Relaxed structures from a DFT study of a Si dangling bond (backed by one Ge, one O and one Si) near the interface of HfO2/SiO2 on Si0.75Ge0.25(001) strained to Si

They can include metastable forms and reference structures, such as a clean host or a free molecule. Learned potentials proposed many of the starting structures, and made any amorphous part.

A reaction's end (Ge22H5Hf33O130Si100, charge +1), relaxed in r2SCAN:
290
Lattice="10.8885 0 0 0 10.8885 0 1.0626 -0.3853 38.1647" pbc="T T T"
O 2.838 2.773 0.08
O 8.306 8.143 0.129
Si 4.045 3.869 0.221
Si 9.472 9.277 0.201
Si 1.59 1.756 0.324
Si 1.995 7.064 0.294
Si 4.064 9.397 0.273
Si 7.201 6.986 0.399
Si 7.5 1.809 0.485
Si 9.139 3.579 0.481
Ge 2.822 0.064 1.537
Si 0.24 8.145 1.497
Si 8.512 0.059 1.633
Si 5.673 2.781 1.604
Si 3.068 5.513 1.637
Ge 5.582 8.188 1.623
Ge 8.299 5.396 1.73
Ge 0.062 2.761 1.76
Si 4.289 1.382 2.932
Ge 1.553 4.219 2.99
Si 9.804 6.797 2.957
Si 1.515 9.53 2.965
Ge 7.014 9.621 2.962
Si 6.91 4.098 3.13
Si 4.332 6.815 3.106
Si 9.762 1.302 3.171
Ge 2.926 2.744 4.349
Ge 8.397 8.168 4.34
Si 5.608 0.049 4.366
Si 8.34 2.721 4.421
Si 0.197 5.515 4.428
Si 2.907 8.208 4.363
Si 0.254 -0.038 4.464
Si 5.646 5.48 4.508
Si 6.969 1.375 5.747
Si 1.56 6.862 5.748
Si 1.583 1.376 5.795
Si 4.252 4.113 5.777
Si 9.729 4.104 5.771
Si 7.037 6.839 5.816
Si 9.734 9.527 5.767
Si 4.28 9.557 5.76
Ge 8.348 0.01 7.128
Si 0.202 2.741 7.149
Ge 5.605 2.725 7.136
Si 2.961 0.051 7.157
Ge 2.898 5.489 7.152
Si 8.405 5.481 7.162
Si 5.651 8.203 7.156
Ge 11.063 8.156 7.162
Si 9.728 1.379 8.515
Si 1.535 4.112 8.539
Ge 6.994 4.127 8.53
Si 4.308 6.827 8.533
Ge 1.563 9.577 8.531
Si 4.286 1.379 8.579
Si 9.717 6.807 8.59
Si 7 9.543 8.554
Si 5.682 0.035 9.926
Si 11.029 0.012 9.899
Ge 8.349 2.704 9.94
Si 2.938 2.801 9.892
Si 5.622 5.474 9.93
Si 11.087 5.454 9.941
Ge 2.956 8.185 9.944
Si 8.352 8.189 9.933
Si 1.546 1.402 11.126
Si 4.302 4.119 11.344
Si 9.692 4.119 11.276
Si 1.555 6.815 11.313
Si 6.97 6.836 11.275
Si 4.363 9.571 11.282
Si 9.686 9.553 11.337
Si 6.991 1.349 11.39
Ge 2.946 0.112 12.506
Ge 11.042 2.66 12.54
Ge 8.302 5.465 12.68
Si 2.98 5.551 12.688
Ge 5.672 8.196 12.741
Si 11.094 8.197 12.662
Si 8.329 -0.021 12.788
Si 5.644 2.733 12.755
Ge 1.596 4.056 13.865
Si 1.635 9.603 13.879
Si 9.712 6.872 14.036
Si 4.28 1.328 14.076
Si 9.756 1.317 14.063
Si 6.955 4.098 14.167
Si 4.231 6.918 14.185
Ge 7.021 9.533 14.344
Si 10.86 5.171 15.102
Si 2.642 2.492 15.246
Si 0.534 0.183 15.301
Si 8.677 2.949 15.317
Si 3.252 8.773 15.35
Si 5.046 10.42 15.409
Si 5.823 5.761 15.456
Si 8.231 7.832 15.607
O 1.554 1.383 15.759
O 9.785 4.107 15.778
O 7.063 6.739 15.902
H 0.714 5.792 16.283
O 3.06 3.298 16.595
O 8.192 2.184 16.682
O 11.179 10.256 16.718
H 5.283 -0.036 16.817
O 2.461 8.645 16.826
O 5.097 5.431 16.883
O 8.91 8.029 17.122
H 10.789 5.909 17.245
Si 1.292 9.396 17.68
O 6.48 3.572 18.021
Si 2.632 3.351 18.148
O 10.22 5.919 18.105
Si 7.84 2.715 18.166
O 1.086 3.938 18.276
Si 5.321 4.672 18.283
Si 9.784 7.589 18.395
O 11.224 8.28 18.394
O 9.213 3.503 18.65
O 2.716 1.886 18.78
O 3.841 4.22 18.808
O 1.973 10.273 18.846
Si 10.543 4.385 18.9
O 7.432 1.526 19.149
O 5.964 5.58 19.456
Si 2.081 0.748 19.722
O 9.011 7.643 19.806
O 0.578 1.281 20.069
O 6.67 10.063 20.138
Si 7.531 0.538 20.421
O 10.694 4.79 20.415
O 9.135 0.257 20.556
Si 6.387 5.19 20.979
O 2.933 0.542 21.065
Si 10.382 1.022 21.221
O 7.829 4.521 21.235
Si 9.201 7.97 21.416
Hf 5.99 8.805 21.489
O 5.282 4.156 21.595
O 6.395 6.664 21.674
O 10.388 8.933 21.694
O 7.095 1.185 21.822
O 3.244 5.741 21.822
O 10.023 2.415 22.044
O 4.141 8.214 22.011
Hf 9.684 4.44 22.059
O 7.867 8.576 22.213
O 2.861 3.12 22.33
O 9.319 6.57 22.266
O 1.546 7.679 22.308
Si 3.887 4.353 22.359
O 10.999 0.257 22.507
Si 3.013 7.173 22.526
O 5.378 10.275 22.746
Hf 3.157 1.02 22.981
O 11.29 4.799 23.31
Hf 0.689 9.214 23.282
Hf 7.571 6.642 23.519
O 2.572 9.934 23.454
Hf 6.581 0.838 23.716
O 4.912 1.954 23.756
O 1.577 1.795 23.884
O 3.835 4.593 24.012
O 6.47 5.006 23.977
Hf 10.43 1.513 24.147
O 8.858 4.847 24.105
O 8.409 1.976 24.165
O 3.349 7.203 24.199
O 5.874 7.618 24.198
Hf 1.843 3.811 24.344
Hf 4.428 9.189 24.304
O 11.46 7.812 24.816
Hf 10.429 6.021 24.908
O 10.634 10.575 24.901
O 8.732 7.443 24.958
Hf 5.033 5.913 25.148
O 6.213 10.139 25.061
O 3.708 0.326 25.206
Hf 7.49 3.593 25.184
O 10.999 3.059 25.423
O 1.38 5.467 25.628
O 6.585 1.661 25.715
Hf 4.543 2.185 25.9
O 2.715 2.99 26.057
O 5.58 3.999 26.081
Hf 2.153 7.303 26.178
O 3.713 8.761 26.196
O 6.7 6.253 26.476
O 3.756 6.013 26.667
O 8.593 9.755 26.689
O 9.79 5.978 26.774
Hf 6.806 -0.267 26.936
O 1.448 0.758 27.004
Hf 8.293 7.574 26.96
O 1.275 9.101 27.03
Hf 10.511 10.399 26.963
O 7.993 3.744 27.066
Hf 3.008 10.457 27.075
O 9.915 1.435 27.186
Hf 0.934 2.696 27.331
O 4.69 0.859 27.508
O 6.491 8.788 27.719
Hf 6.507 4.901 28.058
O 1.943 6.888 28.232
O 9.968 7.932 28.183
O 7.263 1.115 28.356
O 10.385 3.896 28.362
Hf 8.873 2.476 28.543
O 2.242 3.77 28.477
O 4.906 3.64 28.596
Hf 3.374 5.453 28.657
O 8.018 6.162 28.707
Hf 9.95 5.835 28.922
O 5.222 6.363 29.006
O 2.761 9.71 29.027
O 10.614 10.318 29.037
Hf 0.829 8.494 29.145
Hf 5.597 1.864 29.372
O 0.919 1.85 29.498
O 7.298 3.457 29.561
Hf 5.761 8.306 29.556
O 5.408 10.463 29.814
O 3.726 1.49 30.049
O 11.067 6.918 30.273
O 9.276 1.867 30.433
Hf 2.35 2.949 30.364
O 2.902 5.091 30.538
O 7.378 8.184 30.528
Hf 3.606 10.346 30.681
Hf 10.895 0.473 30.751
O 9.533 4.657 30.888
O 4.392 8.45 31.043
O 0.909 9.345 31.048
O 5.844 2.493 31.394
Hf 7.924 3.231 31.56
O 1.941 0.844 31.754
O 1.045 3.672 31.808
Si 10.568 4.49 32.11
Si 7.704 8.386 32.099
O 3.492 3.361 32.228
O 7.062 4.916 32.223
Hf 11.156 7.853 32.309
O 9.872 0.078 32.435
O 2.385 7.195 32.417
O 9.164 7.822 32.363
O 7.455 9.934 32.465
Hf 2.507 5.168 32.621
Si 4.825 2.585 32.671
O 7.795 1.688 32.782
O 11.226 5.797 32.781
O 6.487 7.575 32.909
O 3.202 9.822 32.851
O 4.257 1.097 33.032
Si 8.397 0.229 33.079
Si 2.742 0.461 33.145
O 4.711 5.926 33.094
Hf 4.044 7.935 33.123
O 9.737 3.573 33.202
Si 6.362 5.921 33.242
O 5.434 3.306 34.001
O 11.189 8.711 34.092
O 1.915 0.768 34.46
O 2.426 5.173 34.58
O 8.249 0.047 34.701
O 7.173 5.822 34.654
Si 9.963 3.42 34.868
O 3.403 7.587 34.974
O 11.492 2.872 35.199
O 8.771 2.491 35.406
O 9.626 4.9 35.407
O 9.247 7.457 35.393
O 3.475 2.532 35.474
Si 5.102 2.785 35.529
Si 10.745 8.125 35.522
Si 1.942 1.953 35.578
Si 8.478 6.046 35.609
Si 2.424 6.426 35.602
Si 7.79 1.224 35.709
O 6.178 1.55 35.663
O 11.806 6.959 35.88
O 5.437 3.783 36.778
O 10.807 9.202 36.768
O 1.846 1.267 37.043
O 2.834 5.853 37.071
O 7.866 5.971 37.112
O 8.114 0.762 37.214
H 5.779 9.586 37.232
H 10.703 3.631 37.329
O 4.01 7.914 37.966

A reaction's end (Ge22H5Hf33O130Si100, charge +1), relaxed in r2SCAN:
290
Lattice="10.8885 0 0 0 10.8885 0 1.0626 -0.3853 38.1647" pbc="T T T"
O 2.844 2.77 0.079
O 8.312 8.139 0.13
Si 4.05 3.867 0.221
Si 9.477 9.274 0.202
Si 1.595 1.753 0.324
Si 2 7.061 0.294
Si 4.07 9.393 0.273
Si 7.207 6.983 0.4
Si 7.505 1.807 0.485
Si 9.144 3.576 0.481
Ge 2.828 0.061 1.536
Si 0.245 8.141 1.498
Si 8.516 0.056 1.633
Si 5.678 2.778 1.605
Si 3.073 5.51 1.637
Ge 5.588 8.184 1.623
Ge 8.305 5.393 1.731
Ge 0.067 2.758 1.76
Si 4.294 1.379 2.932
Ge 1.557 4.215 2.99
Si 9.809 6.793 2.958
Si 1.521 9.527 2.965
Ge 7.019 9.618 2.962
Si 6.916 4.095 3.13
Si 4.337 6.812 3.105
Si 9.767 1.298 3.171
Ge 2.931 2.74 4.349
Ge 8.401 8.164 4.34
Si 5.613 0.045 4.366
Si 8.346 2.717 4.421
Si 0.203 5.51 4.429
Si 2.912 8.204 4.363
Si 0.259 -0.041 4.463
Si 5.651 5.477 4.508
Si 6.976 1.37 5.746
Si 1.568 6.857 5.748
Si 1.588 1.373 5.795
Si 4.257 4.109 5.776
Si 9.734 4.099 5.772
Si 7.042 6.836 5.816
Si 9.74 9.524 5.766
Si 4.285 9.553 5.761
Ge 8.355 0.006 7.129
Ge 5.61 2.721 7.134
Si 2.965 0.047 7.156
Si 0.208 2.736 7.151
Ge 2.907 5.486 7.154
Si 8.409 5.476 7.161
Ge 11.067 8.149 7.159
Si 5.657 8.199 7.157
Si 9.735 1.374 8.518
Si 1.541 4.109 8.539
Ge 6.996 4.124 8.528
Si 4.317 6.824 8.538
Ge 1.567 9.57 8.528
Si 4.292 1.375 8.576
Si 9.722 6.802 8.589
Si 7.008 9.539 8.554
Si 5.688 0.032 9.923
Si 11.034 0.001 9.898
Ge 8.352 2.704 9.938
Si 2.946 2.797 9.89
Si 5.634 5.471 9.938
Si 11.093 5.452 9.94
Ge 2.959 8.181 9.943
Si 8.359 8.184 9.935
Si 1.554 1.393 11.117
Si 4.307 4.116 11.346
Si 9.697 4.117 11.273
Si 1.559 6.812 11.316
Si 6.986 6.831 11.287
Si 9.692 9.543 11.342
Si 4.37 9.565 11.277
Si 6.996 1.347 11.386
Ge 2.956 0.108 12.5
Ge 11.043 2.646 12.521
Si 2.979 5.544 12.69
Ge 8.333 5.472 12.698
Ge 5.674 8.193 12.739
Si 11.1 8.188 12.674
Si 8.328 -0.028 12.783
Si 5.655 2.735 12.754
Ge 1.565 4.059 13.847
Si 1.645 9.604 13.875
Si 9.76 1.31 14.049
Si 4.289 1.327 14.071
Si 9.733 6.878 14.082
Si 6.971 4.101 14.164
Si 4.229 6.918 14.183
Ge 7.02 9.53 14.338
Si 2.629 2.489 15.203
Si 10.873 5.169 15.156
Si 0.535 0.181 15.293
Si 8.687 2.939 15.308
Si 5.833 5.768 15.443
Si 3.249 8.773 15.357
Si 5.047 10.418 15.408
Si 8.23 7.853 15.626
O 1.552 1.388 15.759
O 9.804 4.074 15.798
O 7.062 6.748 15.899
H 0.774 5.723 16.327
O 3.045 3.315 16.567
O 8.173 2.152 16.654
O 11.169 10.25 16.701
H 5.289 -0.035 16.815
O 2.453 8.643 16.828
O 5.103 5.426 16.872
O 8.871 8.111 17.125
H 1.057 4.751 17.281
Si 1.258 9.372 17.673
O 6.447 3.523 17.999
Si 7.814 2.67 18.138
Si 2.679 3.364 18.117
O 1.064 4.155 18.1
O 9.975 5.942 18.188
Si 5.348 4.672 18.266
Si 9.744 7.557 18.374
O 11.201 8.255 18.376
O 9.175 3.462 18.63
O 2.544 1.957 18.799
O 3.855 4.221 18.8
O 1.943 10.289 18.82
Si 10.347 4.536 18.87
O 7.418 1.483 19.124
O 5.995 5.561 19.441
Si 1.996 0.741 19.726
O 8.97 7.779 19.797
O 11.378 1.238 20.07
O 6.615 10.07 20.158
Si 7.475 0.544 20.435
O 10.758 4.649 20.386
O 9.066 0.246 20.64
O 2.886 0.569 21.046
Si 6.407 5.182 20.972
O 7.851 4.513 21.215
Si 10.33 1.014 21.26
Si 9.184 8.006 21.399
Hf 5.979 8.794 21.504
O 5.289 4.16 21.585
O 6.401 6.657 21.661
O 10.379 8.945 21.734
O 7.012 1.236 21.806
O 3.247 5.743 21.82
Hf 9.711 4.449 22.047
O 4.128 8.214 22.005
O 10.004 2.416 22.081
O 9.308 6.574 22.212
O 7.856 8.585 22.235
O 2.867 3.126 22.326
O 1.536 7.674 22.323
Si 3.896 4.357 22.357
O 10.989 0.265 22.532
Si 3.006 7.172 22.53
O 5.359 10.281 22.751
Hf 3.149 1.022 22.972
O 11.306 4.814 23.302
Hf 0.684 9.215 23.301
O 2.571 9.94 23.449
Hf 7.586 6.649 23.505
Hf 6.565 0.844 23.712
O 4.896 1.959 23.764
O 1.579 1.801 23.887
O 3.843 4.599 24.009
O 6.481 5.014 23.971
O 8.871 4.846 24.09
Hf 10.428 1.516 24.169
O 8.402 1.959 24.17
O 3.352 7.206 24.202
O 5.878 7.624 24.18
Hf 1.851 3.816 24.341
Hf 4.423 9.195 24.309
O 11.462 7.808 24.831
Hf 10.436 6.014 24.917
O 10.645 10.573 24.916
O 8.743 7.437 24.953
Hf 5.043 5.92 25.142
O 6.21 10.141 25.061
O 3.705 0.325 25.214
Hf 7.494 3.593 25.175
O 11.001 3.076 25.423
O 1.39 5.466 25.632
O 6.578 1.665 25.713
Hf 4.542 2.188 25.905
O 2.716 2.997 26.057
O 5.586 4.005 26.072
Hf 2.16 7.303 26.184
O 3.716 8.762 26.202
O 6.704 6.259 26.472
O 3.766 6.014 26.666
O 8.596 9.754 26.686
O 9.793 5.976 26.779
Hf 6.808 -0.267 26.933
O 1.451 0.762 27.011
Hf 8.299 7.575 26.957
O 1.28 9.103 27.037
Hf 10.514 10.398 26.972
O 7.998 3.745 27.057
Hf 3.009 10.459 27.08
O 9.918 1.438 27.175
Hf 0.938 2.701 27.332
O 4.694 0.859 27.511
O 6.496 8.789 27.719
Hf 6.511 4.901 28.05
O 1.952 6.888 28.236
O 9.973 7.934 28.183
O 7.268 1.116 28.351
O 10.387 3.898 28.363
Hf 8.876 2.476 28.539
O 2.247 3.771 28.479
O 4.911 3.637 28.584
Hf 3.38 5.452 28.656
O 8.02 6.164 28.704
Hf 9.952 5.835 28.926
O 5.228 6.361 29.006
O 2.764 9.711 29.035
O 10.616 10.32 29.042
Hf 0.834 8.495 29.149
Hf 5.602 1.864 29.369
O 0.92 1.853 29.5
O 7.302 3.459 29.556
Hf 5.767 8.304 29.556
O 5.416 10.464 29.814
O 3.731 1.491 30.048
O 11.071 6.918 30.274
O 9.277 1.868 30.43
Hf 2.354 2.949 30.365
O 2.912 5.088 30.538
O 7.384 8.182 30.528
Hf 3.616 10.348 30.684
Hf 10.899 0.476 30.754
O 9.536 4.659 30.888
O 4.4 8.451 31.044
O 0.908 9.346 31.052
O 5.847 2.498 31.39
Hf 7.927 3.232 31.557
O 1.947 0.845 31.754
O 1.048 3.674 31.806
Si 10.571 4.491 32.111
Si 7.708 8.386 32.099
O 3.494 3.359 32.232
O 7.067 4.917 32.223
Hf 11.16 7.853 32.312
O 9.875 0.084 32.437
O 2.389 7.195 32.416
O 9.168 7.824 32.365
O 7.459 9.936 32.462
Hf 2.51 5.168 32.621
Si 4.829 2.586 32.67
O 7.795 1.689 32.78
O 11.23 5.797 32.782
O 6.491 7.576 32.911
O 3.207 9.822 32.851
O 4.264 1.096 33.028
Si 8.399 0.231 33.078
Si 2.747 0.461 33.145
O 4.716 5.926 33.094
Hf 4.048 7.934 33.124
O 9.741 3.572 33.202
Si 6.366 5.922 33.243
O 5.438 3.306 34
O 11.193 8.712 34.094
O 1.921 0.768 34.459
O 2.43 5.173 34.58
O 8.25 0.047 34.7
O 7.178 5.821 34.654
Si 9.967 3.419 34.867
O 3.407 7.586 34.974
O 11.496 2.871 35.199
O 8.775 2.491 35.405
O 9.631 4.899 35.407
O 9.251 7.456 35.394
O 3.479 2.533 35.473
Si 5.106 2.786 35.529
Si 10.749 8.124 35.524
Si 1.947 1.953 35.578
Si 8.482 6.045 35.61
Si 2.428 6.425 35.602
Si 7.793 1.224 35.709
O 6.181 1.55 35.663
O 11.81 6.958 35.88
O 5.441 3.783 36.778
O 10.812 9.201 36.77
O 1.851 1.265 37.042
O 2.838 5.851 37.07
O 7.871 5.968 37.112
O 8.119 0.76 37.213
H 5.785 9.581 37.232
H 10.707 3.628 37.329
O 4.016 7.91 37.966

A reaction's end (Ge22H5Hf33O130Si100, charge +1), relaxed in r2SCAN:
290
Lattice="10.8885 0 0 0 10.8885 0 1.0626 -0.3853 38.1647" pbc="T T T"
O 2.836 2.772 0.098
O 8.304 8.143 0.145
Si 4.045 3.866 0.222
Si 9.473 9.273 0.199
Si 1.587 1.754 0.326
Si 1.994 7.059 0.288
Si 4.064 9.396 0.28
Si 7.201 6.982 0.4
Si 7.5 1.806 0.482
Si 9.139 3.578 0.486
Ge 2.819 0.062 1.542
Si 0.239 8.138 1.498
Si 8.511 0.056 1.633
Si 5.673 2.776 1.606
Si 3.066 5.511 1.638
Ge 5.581 8.183 1.628
Ge 8.297 5.392 1.737
Ge 0.059 2.757 1.767
Si 4.287 1.379 2.936
Ge 1.55 4.218 2.995
Si 9.803 6.793 2.963
Si 1.512 9.524 2.968
Ge 7.012 9.619 2.965
Si 6.906 4.093 3.134
Si 4.327 6.811 3.11
Si 9.757 1.297 3.176
Ge 8.393 8.164 4.344
Si 5.605 0.045 4.372
Ge 2.923 2.741 4.354
Si 8.335 2.715 4.427
Si 0.194 5.511 4.438
Si 2.903 8.204 4.369
Si 0.249 -0.044 4.468
Si 5.641 5.475 4.513
Si 1.578 1.372 5.799
Si 6.965 1.369 5.757
Si 4.248 4.108 5.784
Si 9.722 4.098 5.777
Si 7.032 6.834 5.82
Si 1.561 6.86 5.76
Si 9.731 9.522 5.774
Si 4.276 9.553 5.767
Ge 8.345 0.003 7.138
Ge 5.599 2.72 7.147
Si 2.955 0.049 7.163
Si 11.083 2.733 7.155
Ge 2.898 5.484 7.165
Si 8.397 5.473 7.168
Si 5.647 8.196 7.162
Ge 11.059 8.154 7.174
Si 9.723 1.373 8.526
Si 1.524 4.108 8.543
Ge 6.985 4.124 8.544
Si 4.311 6.823 8.548
Ge 1.558 9.579 8.546
Si 4.276 1.376 8.588
Si 9.712 6.797 8.595
Si 6.995 9.535 8.562
Si 5.673 0.028 9.93
Si 11.022 0.013 9.92
Si 2.925 2.802 9.898
Si 8.351 8.176 9.938
Ge 8.34 2.696 9.951
Si 11.08 5.447 9.951
Si 5.623 5.471 9.957
Ge 2.953 8.18 9.954
Si 1.545 1.406 11.149
Si 9.689 4.108 11.29
Si 1.548 6.807 11.321
Si 6.981 6.836 11.304
Si 9.68 9.536 11.344
Si 4.363 9.56 11.29
Si 6.979 1.339 11.395
Si 4.278 4.121 11.356
Ge 2.943 0.099 12.511
Ge 11.014 2.646 12.575
Si 5.619 2.729 12.744
Ge 8.306 5.434 12.72
Si 2.971 5.569 12.715
Si 11.104 8.193 12.675
Si 8.311 -0.049 12.784
Ge 5.672 8.194 12.759
Ge 1.608 4.062 13.92
Si 1.631 9.605 13.892
Si 4.269 1.323 14.071
Si 9.729 1.273 14.072
Si 9.693 6.934 14.088
Si 6.906 4.083 14.177
Si 4.226 6.935 14.206
Ge 7.013 9.53 14.366
Si 10.695 5.069 14.955
Si 0.513 0.163 15.324
Si 2.642 2.459 15.275
Si 8.574 2.855 15.306
Si 3.253 8.799 15.369
Si 5.047 10.439 15.419
Si 5.801 5.761 15.477
O 9.697 4.043 15.701
Si 8.203 7.85 15.675
O 1.527 1.375 15.757
O 7.053 6.727 15.903
H 2.313 5.804 16.53
O 3.094 3.26 16.601
O 8.118 2.113 16.676
O 11.161 10.243 16.73
H 5.284 -0.009 16.823
O 2.484 8.708 16.839
O 5.069 5.433 16.89
H 2.001 6.329 16.956
O 8.894 8.069 17.139
Si 1.268 9.381 17.708
O 6.448 3.556 17.979
O 10.124 5.89 18.025
Si 2.594 3.35 18.147
Si 7.819 2.712 18.163
O 1.057 3.922 18.194
Si 5.296 4.652 18.287
Si 9.815 7.46 18.349
O 11.237 8.226 18.362
O 9.201 3.487 18.569
O 2.698 1.879 18.768
O 3.811 4.216 18.805
Si 10.501 4.472 18.766
O 1.938 10.268 18.87
O 7.401 1.544 19.165
O 5.959 5.555 19.448
Si 2.066 0.753 19.73
O 9.041 7.646 19.778
O 0.571 1.294 20.073
O 6.661 10.073 20.139
O 10.692 4.743 20.329
Si 7.522 0.547 20.427
O 9.126 0.272 20.552
Si 6.395 5.18 20.971
O 2.932 0.551 21.063
Si 10.373 1.034 21.221
O 7.841 4.522 21.223
Si 9.221 7.967 21.372
Hf 6.002 8.802 21.487
O 5.291 4.146 21.591
O 6.393 6.656 21.659
O 10.395 8.939 21.687
O 7.092 1.191 21.83
O 3.26 5.743 21.815
Hf 9.727 4.461 21.985
O 4.148 8.22 22.01
O 10.02 2.42 22.056
O 9.343 6.571 22.243
O 7.881 8.561 22.185
O 2.866 3.125 22.329
O 1.553 7.68 22.301
Si 3.897 4.354 22.354
O 10.996 0.263 22.502
Si 3.02 7.175 22.518
O 5.388 10.274 22.746
Hf 3.16 1.022 22.98
O 11.302 4.803 23.288
Hf 0.69 9.217 23.27
O 2.576 9.937 23.45
Hf 7.59 6.633 23.489
Hf 6.582 0.838 23.72
O 4.915 1.959 23.758
O 1.581 1.799 23.881
O 3.843 4.597 24.007
O 6.477 5.008 23.968
Hf 10.429 1.524 24.132
O 8.866 4.85 24.092
O 8.407 1.97 24.172
O 3.356 7.204 24.193
O 5.886 7.618 24.178
Hf 1.849 3.816 24.33
Hf 4.435 9.185 24.292
O 11.463 7.815 24.805
Hf 10.432 6.019 24.888
O 8.734 7.442 24.942
O 10.638 10.585 24.895
Hf 5.044 5.92 25.137
O 6.215 10.136 25.063
O 3.712 0.332 25.205
Hf 7.505 3.6 25.168
O 11.002 3.069 25.414
O 1.384 5.47 25.614
O 6.586 1.661 25.72
Hf 4.549 2.194 25.898
O 2.718 2.996 26.051
O 5.591 4.007 26.075
Hf 2.155 7.305 26.164
O 3.716 8.762 26.187
O 6.701 6.262 26.472
O 3.761 6.015 26.658
O 8.599 9.756 26.681
O 9.794 5.982 26.761
Hf 6.813 -0.263 26.931
Hf 8.299 7.575 26.942
Hf 10.518 10.405 26.949
O 1.453 0.763 27.003
O 1.278 9.105 27.022
O 7.998 3.747 27.059
Hf 3.014 10.461 27.062
O 9.922 1.441 27.182
Hf 0.937 2.702 27.315
O 4.691 0.864 27.509
O 6.497 8.792 27.718
Hf 6.51 4.902 28.044
O 1.94 6.886 28.222
O 9.973 7.932 28.175
O 7.268 1.116 28.357
O 10.39 3.9 28.357
Hf 8.876 2.482 28.534
O 2.244 3.772 28.472
O 4.908 3.638 28.587
Hf 3.374 5.457 28.643
O 8.023 6.16 28.698
Hf 9.955 5.841 28.907
O 5.223 6.365 29.001
O 2.767 9.706 29.019
O 10.618 10.32 29.031
Hf 0.832 8.498 29.134
Hf 5.599 1.865 29.364
O 0.922 1.853 29.501
Hf 5.764 8.305 29.548
O 7.297 3.458 29.557
O 5.408 10.462 29.812
O 3.729 1.491 30.053
O 11.066 6.925 30.27
O 9.276 1.869 30.429
Hf 2.354 2.952 30.356
O 2.906 5.096 30.532
O 7.38 8.183 30.527
Hf 10.897 0.477 30.741
Hf 3.605 10.344 30.673
O 9.534 4.655 30.889
O 4.397 8.45 31.043
O 0.919 9.348 31.042
O 5.848 2.493 31.394
Hf 7.926 3.232 31.549
O 1.944 0.846 31.756
O 1.051 3.677 31.805
Si 10.572 4.493 32.108
Si 7.706 8.39 32.096
O 3.497 3.367 32.226
O 7.07 4.916 32.228
Hf 11.159 7.856 32.295
O 9.877 0.079 32.432
O 2.388 7.2 32.416
O 9.167 7.83 32.366
O 7.456 9.939 32.463
Hf 2.509 5.172 32.609
Si 4.828 2.589 32.668
O 7.803 1.695 32.785
O 11.229 5.801 32.777
O 6.493 7.578 32.912
O 3.211 9.825 32.854
O 4.259 1.107 33.045
Si 8.403 0.233 33.073
Si 2.746 0.464 33.143
O 4.717 5.929 33.093
Hf 4.049 7.938 33.114
O 9.75 3.574 33.207
Si 6.367 5.924 33.24
O 5.434 3.311 34.003
O 11.195 8.706 34.091
O 1.921 0.769 34.463
O 2.429 5.173 34.575
O 8.255 0.049 34.699
O 7.176 5.824 34.657
Si 9.97 3.421 34.867
O 3.409 7.588 34.974
O 11.497 2.873 35.212
O 8.781 2.493 35.414
O 9.63 4.899 35.416
O 9.252 7.455 35.403
O 3.479 2.531 35.489
Si 5.106 2.786 35.526
Si 10.752 8.121 35.517
Si 1.946 1.952 35.579
Si 8.481 6.045 35.608
Si 2.431 6.426 35.592
Si 7.797 1.226 35.703
O 6.184 1.554 35.667
O 11.814 6.959 35.889
O 5.438 3.779 36.784
O 10.808 9.197 36.771
O 1.847 1.265 37.048
O 2.842 5.852 37.066
O 7.869 5.969 37.115
O 8.116 0.761 37.212
H 5.782 9.587 37.243
H 10.709 3.638 37.34
O 4.009 7.915 37.976
